Relaxed structures from a DFT study of these cases:
- pentakis(dimethylamido)tantalum adsorbed on bare TiN(100)
- the reaction Ta(NMe2)5 → C10H29N5Ta* + H* (by C-H scission, with the H going to the surface's N; Ta(NMe2)5 = pentakis(dimethylamido)tantalum) on bare TiN(100)
- the reaction Ta(NMe2)5 → Ta(NMe2)4* + NMe2* (Ta(NMe2)5 = pentakis(dimethylamido)tantalum) on bare TiN(100)

They can include metastable forms and reference structures, such as a clean host or a free molecule. Learned potentials proposed many of the starting structures, and made any amorphous part.

A slab (C10H30N57TaTi52), relaxed in r2SCAN+rVV10 with the first 52 atoms held:
150
Lattice="10.77 0 0 0 10.77 0 0 0 27.5" pbc="T T F"
N 0 0 6
Ti 2.071 0.414 6
N 4.142 0.828 6
Ti 6.214 1.243 6
N 8.285 1.657 6
Ti 10.356 2.071 6
N 1.657 2.485 6
Ti 3.728 2.9 6
N 5.799 3.314 6
Ti 7.87 3.728 6
N 9.942 4.142 6
Ti 1.243 4.557 6
N 3.314 4.971 6
Ti 5.385 5.385 6
N 7.456 5.799 6
Ti 9.527 6.214 6
N 0.828 6.628 6
Ti 2.9 7.042 6
N 4.971 7.456 6
Ti 7.042 7.87 6
N 9.113 8.285 6
Ti 0.414 8.699 6
N 2.485 9.113 6
Ti 4.557 9.527 6
N 6.628 9.942 6
Ti 8.699 10.356 6
Ti 0 0 8.112
N 2.071 0.414 8.112
Ti 4.142 0.828 8.112
N 6.214 1.243 8.112
Ti 8.285 1.657 8.112
N 10.356 2.071 8.112
Ti 1.657 2.485 8.112
N 3.728 2.9 8.112
Ti 5.799 3.314 8.112
N 7.87 3.728 8.112
Ti 9.942 4.142 8.112
N 1.243 4.557 8.112
Ti 3.314 4.971 8.112
N 5.385 5.385 8.112
Ti 7.456 5.799 8.112
N 9.527 6.214 8.112
Ti 0.828 6.628 8.112
N 2.9 7.042 8.112
Ti 4.971 7.456 8.112
N 7.042 7.87 8.112
Ti 9.113 8.285 8.112
N 0.414 8.699 8.112
Ti 2.485 9.113 8.112
N 4.557 9.527 8.112
Ti 6.628 9.942 8.112
N 8.699 10.356 8.112
N 10.766 0.002 10.225
Ti 2.068 0.447 10.22
N 4.139 0.835 10.229
Ti 6.202 1.253 10.222
N 8.281 1.667 10.235
Ti 10.369 2.093 10.224
N 5.792 3.315 10.234
Ti 7.87 3.767 10.231
Ti 5.388 5.382 10.237
Ti 9.518 6.2 10.225
Ti 2.899 7.006 10.222
N 4.969 7.454 10.227
Ti 7.049 7.834 10.225
N 9.112 8.282 10.23
Ti 0.414 8.685 10.218
N 2.486 9.112 10.229
Ti 4.56 9.522 10.217
N 6.626 9.936 10.234
Ti 8.689 10.355 10.213
N 1.652 2.492 10.262
Ti 3.694 2.924 10.255
N 9.956 4.146 10.275
N 3.318 4.969 10.259
N 7.458 5.8 10.256
N 0.83 6.612 10.254
Ti 1.271 4.543 10.439
Ti 4.153 0.816 12.217
Ti 8.274 1.638 12.215
Ti 5.814 3.31 12.225
Ti 4.972 7.472 12.217
Ti 9.099 8.293 12.214
Ti 2.492 9.125 12.2
Ti 6.622 9.953 12.223
Ti 10.748 10.755 12.206
N 2.061 0.384 12.322
N 10.334 2.057 12.342
Ti 9.902 4.142 12.278
N 5.403 5.396 12.294
N 9.53 6.225 12.332
Ti 0.826 6.679 12.266
N 6.213 1.242 12.394
Ti 1.635 2.436 12.397
N 3.747 2.877 12.377
N 7.871 3.725 12.372
Ti 3.328 4.979 12.392
N 2.9 7.065 12.353
N 7.037 7.879 12.375
N 0.406 8.709 12.362
N 4.551 9.53 12.392
N 8.69 10.355 12.388
Ti 7.455 5.815 12.541
N 1.247 4.56 12.66
H 1.284 7.22 14.328
N 7.527 5.769 14.539
H 4.945 6.739 14.506
H 10.264 7.082 14.501
H 3.606 1.542 14.578
N 3.668 5.077 14.607
H 0.138 0.584 14.666
N 1.581 2.141 14.662
H 4.58 3.162 14.682
H 5.692 4.567 14.666
H 2.442 0.224 14.757
H 10.245 2.215 14.839
H 7.646 3.687 14.842
Ta 1.784 4.248 14.858
H 3.243 7.143 14.868
H 6.905 7.737 14.886
C 4.038 6.425 15.046
C 0.457 6.986 15.015
C 2.675 1.247 15.069
C 0.311 1.575 15.123
C 4.745 4.173 15.051
H 9.157 4.531 15.154
C 8.057 4.62 15.24
C 7.445 6.933 15.389
N 0.635 5.69 15.628
H 8.429 7.348 15.672
H 0.513 7.787 15.768
H 2.866 1.249 16.142
H 4.807 4.134 16.144
H 4.317 6.437 16.104
H 0.283 1.415 16.204
H 7.821 4.657 16.314
H 6.923 6.709 16.335
H 9.665 5.99 16.78
N 2.224 3.856 16.856
C 10.7 5.665 16.904
H 2.715 5.896 17.141
H 1.566 1.891 17.322
H 10.695 4.664 17.33
H 0.405 6.352 17.615
C 2.752 4.946 17.666
C 2.023 2.757 17.778
H 3.793 4.758 17.974
H 2.971 2.433 18.24
H 1.369 3.068 18.609
H 2.175 5.06 18.595

A slab (C10H30N57TaTi52), relaxed in r2SCAN+rVV10 with the first 52 atoms held:
150
Lattice="10.77 0 0 0 10.77 0 0 0 27.5" pbc="T T F"
N 0 0 6
Ti 2.071 0.414 6
N 4.142 0.828 6
Ti 6.213 1.243 6
N 8.285 1.657 6
Ti 10.356 2.071 6
N 1.657 2.485 6
Ti 3.728 2.9 6
N 5.799 3.314 6
Ti 7.87 3.728 6
N 9.941 4.142 6
Ti 1.243 4.557 6
N 3.314 4.971 6
Ti 5.385 5.385 6
N 7.456 5.799 6
Ti 9.527 6.213 6
N 0.828 6.628 6
Ti 2.9 7.042 6
N 4.971 7.456 6
Ti 7.042 7.87 6
N 9.113 8.285 6
Ti 0.414 8.699 6
N 2.485 9.113 6
Ti 4.557 9.527 6
N 6.628 9.941 6
Ti 8.699 10.356 6
Ti 0 0 8.112
N 2.071 0.414 8.112
Ti 4.142 0.828 8.112
N 6.213 1.243 8.112
Ti 8.285 1.657 8.112
N 10.356 2.071 8.112
Ti 1.657 2.485 8.112
N 3.728 2.9 8.112
Ti 5.799 3.314 8.112
N 7.87 3.728 8.112
Ti 9.941 4.142 8.112
N 1.243 4.557 8.112
Ti 3.314 4.971 8.112
N 5.385 5.385 8.112
Ti 7.456 5.799 8.112
N 9.527 6.213 8.112
Ti 0.828 6.628 8.112
N 2.9 7.042 8.112
Ti 4.971 7.456 8.112
N 7.042 7.87 8.112
Ti 9.113 8.285 8.112
N 0.414 8.699 8.112
Ti 2.485 9.113 8.112
N 4.557 9.527 8.112
Ti 6.628 9.941 8.112
N 8.699 10.356 8.112
N 0.005 0.001 10.228
Ti 2.086 0.398 10.23
N 4.144 0.831 10.24
Ti 6.201 1.262 10.212
N 8.282 1.657 10.229
Ti 10.354 2.073 10.215
N 1.668 2.486 10.242
Ti 7.824 3.725 10.216
N 9.937 4.14 10.227
Ti 1.276 4.57 10.216
N 7.447 5.795 10.229
Ti 9.531 6.21 10.226
N 0.843 6.633 10.235
Ti 7.004 7.854 10.213
N 9.11 8.282 10.228
Ti 0.45 8.7 10.216
N 6.621 9.943 10.229
Ti 8.7 10.354 10.218
Ti 3.759 2.933 10.252
N 5.795 3.317 10.272
N 3.311 4.979 10.286
Ti 5.353 5.378 10.264
N 4.965 7.449 10.271
N 2.49 9.112 10.257
Ti 4.537 9.501 10.254
Ti 2.93 7.052 10.377
Ti 10.751 0.01 12.217
Ti 4.153 0.846 12.228
Ti 8.295 1.65 12.217
Ti 1.642 2.471 12.22
Ti 9.938 4.126 12.203
Ti 7.481 5.799 12.22
Ti 0.76 6.612 12.22
Ti 9.113 8.294 12.204
Ti 6.653 9.943 12.21
N 6.225 1.219 12.313
N 7.886 3.726 12.337
N 1.218 4.542 12.307
N 7.09 7.881 12.304
N 0.395 8.702 12.322
N 2.056 0.433 12.379
N 10.352 2.073 12.391
N 3.72 2.893 12.414
Ti 3.281 4.948 12.418
N 5.407 5.371 12.356
N 9.524 6.209 12.41
Ti 2.461 9.153 12.379
N 4.575 9.564 12.376
N 8.703 10.353 12.396
Ti 5.838 3.299 12.528
N 2.863 7.056 12.5
Ti 4.993 7.465 12.454
N 6.07 3.039 14.523
H 5.701 9.615 14.542
H 0.756 6.161 14.624
H 7.266 6.46 14.567
N 5.452 7.521 14.616
N 2.236 9.056 14.638
H 4.405 1.776 14.67
H 0.769 4.401 14.668
N 2.705 5.268 14.715
H 5.819 5.433 14.737
Ta 3.357 7.253 14.686
H 0.249 8.311 14.801
H 7.19 8.687 14.793
H 0.386 10.068 14.773
H 7.845 4.121 14.853
C 6.265 6.379 15.036
C 6.124 8.747 15.05
H 4.005 10.175 14.955
H 2.509 0.327 15.056
H 5.963 0.995 15.059
C 5.383 1.934 15.138
C 1.283 5.29 15.055
C 0.864 9.144 15.139
H 7.979 2.394 15.204
C 7.294 3.268 15.25
C 2.977 10.136 15.304
H 4.406 4.215 15.393
H 2.886 3.342 15.526
C 3.351 4.331 15.637
H 1.135 5.332 16.139
H 6.452 6.355 16.115
H 6.048 8.93 16.128
H 5.196 2.101 16.213
H 0.846 9.195 16.233
H 7.101 3.447 16.321
H 2.982 10.009 16.394
H 3.24 4.651 16.681
N 3.486 7.34 16.738
H 1.368 7.259 16.855
H 5.532 7.468 17.253
C 2.246 7.293 17.498
C 4.556 7.392 17.713
H 2.143 8.176 18.148
H 2.207 6.411 18.157
H 4.558 6.495 18.353
H 4.436 8.256 18.387

A slab (C10H30N57TaTi52), relaxed in r2SCAN+rVV10 with the first 52 atoms held:
150
Lattice="10.77 0 0 0 10.77 0 0 0 27.5" pbc="T T F"
N 0 0 6
Ti 2.071 0.414 6
N 4.142 0.828 6
Ti 6.214 1.243 6
N 8.285 1.657 6
Ti 10.356 2.071 6
N 1.657 2.485 6
Ti 3.728 2.9 6
N 5.799 3.314 6
Ti 7.87 3.728 6
N 9.942 4.142 6
Ti 1.243 4.557 6
N 3.314 4.971 6
Ti 5.385 5.385 6
N 7.456 5.799 6
Ti 9.527 6.214 6
N 0.828 6.628 6
Ti 2.9 7.042 6
N 4.971 7.456 6
Ti 7.042 7.87 6
N 9.113 8.285 6
Ti 0.414 8.699 6
N 2.485 9.113 6
Ti 4.557 9.527 6
N 6.628 9.942 6
Ti 8.699 10.356 6
Ti 0 0 8.112
N 2.071 0.414 8.112
Ti 4.142 0.828 8.112
N 6.214 1.243 8.112
Ti 8.285 1.657 8.112
N 10.356 2.071 8.112
Ti 1.657 2.485 8.112
N 3.728 2.9 8.112
Ti 5.799 3.314 8.112
N 7.87 3.728 8.112
Ti 9.942 4.142 8.112
N 1.243 4.557 8.112
Ti 3.314 4.971 8.112
N 5.385 5.385 8.112
Ti 7.456 5.799 8.112
N 9.527 6.214 8.112
Ti 0.828 6.628 8.112
N 2.9 7.042 8.112
Ti 4.971 7.456 8.112
N 7.042 7.87 8.112
Ti 9.113 8.285 8.112
N 0.414 8.699 8.112
Ti 2.485 9.113 8.112
N 4.557 9.527 8.112
Ti 6.628 9.942 8.112
N 8.699 10.356 8.112
N 0.005 -0.001 10.228
Ti 2.085 0.399 10.23
N 4.144 0.831 10.24
Ti 6.2 1.26 10.212
N 8.281 1.658 10.228
Ti 10.354 2.073 10.216
N 1.668 2.487 10.241
Ti 7.824 3.724 10.215
N 9.937 4.14 10.226
Ti 1.277 4.57 10.216
N 7.448 5.795 10.229
Ti 9.531 6.21 10.225
N 0.843 6.632 10.236
Ti 7.004 7.855 10.213
N 9.111 8.282 10.228
Ti 0.451 8.7 10.215
N 6.621 9.942 10.229
Ti 8.7 10.355 10.218
Ti 3.759 2.933 10.253
N 5.795 3.316 10.272
N 3.313 4.978 10.287
Ti 5.354 5.377 10.264
N 4.965 7.448 10.271
N 2.49 9.113 10.257
Ti 4.537 9.5 10.253
Ti 2.931 7.051 10.377
Ti 10.751 0.007 12.216
Ti 4.153 0.846 12.227
Ti 8.296 1.65 12.216
Ti 1.641 2.47 12.22
Ti 9.938 4.128 12.203
Ti 7.482 5.799 12.219
Ti 0.761 6.613 12.22
Ti 9.114 8.292 12.203
Ti 6.655 9.943 12.21
N 6.226 1.218 12.313
N 7.887 3.726 12.336
N 1.218 4.542 12.307
N 7.09 7.88 12.304
N 0.395 8.702 12.321
N 2.056 0.432 12.379
N 10.352 2.073 12.391
N 3.721 2.892 12.415
Ti 3.282 4.947 12.418
N 5.408 5.37 12.356
N 9.524 6.209 12.411
Ti 2.46 9.152 12.379
N 4.575 9.563 12.374
N 8.703 10.353 12.396
Ti 5.841 3.299 12.531
N 2.863 7.055 12.5
Ti 4.992 7.465 12.453
N 6.081 3.041 14.524
H 5.688 9.621 14.533
H 0.736 6.115 14.624
H 7.268 6.473 14.585
N 5.448 7.527 14.616
N 2.237 9.057 14.634
H 4.421 1.772 14.675
H 0.79 4.357 14.679
N 2.706 5.266 14.721
H 5.824 5.441 14.739
Ta 3.356 7.254 14.689
H 7.857 4.123 14.842
H 0.259 8.29 14.805
H 7.181 8.7 14.791
H 0.375 10.047 14.773
H 3.994 10.196 14.941
C 6.262 6.388 15.044
C 6.115 8.758 15.046
H 2.487 0.329 15.062
H 5.981 1.003 15.083
C 5.395 1.94 15.146
C 1.283 5.26 15.061
C 0.866 9.131 15.14
H 7.986 2.401 15.222
C 7.303 3.278 15.251
C 2.97 10.142 15.3
H 4.422 4.233 15.395
H 2.914 3.343 15.531
C 3.367 4.337 15.641
H 1.135 5.304 16.144
H 6.436 6.365 16.126
H 6.037 8.947 16.122
H 5.2 2.12 16.218
H 0.851 9.182 16.234
H 7.107 3.475 16.319
H 2.986 10.009 16.39
H 3.254 4.654 16.686
N 3.483 7.345 16.738
H 1.365 7.231 16.846
H 5.524 7.506 17.263
C 2.24 7.277 17.493
C 4.546 7.425 17.718
H 2.12 8.158 18.143
H 2.212 6.395 18.152
H 4.555 6.538 18.372
H 4.411 8.298 18.378
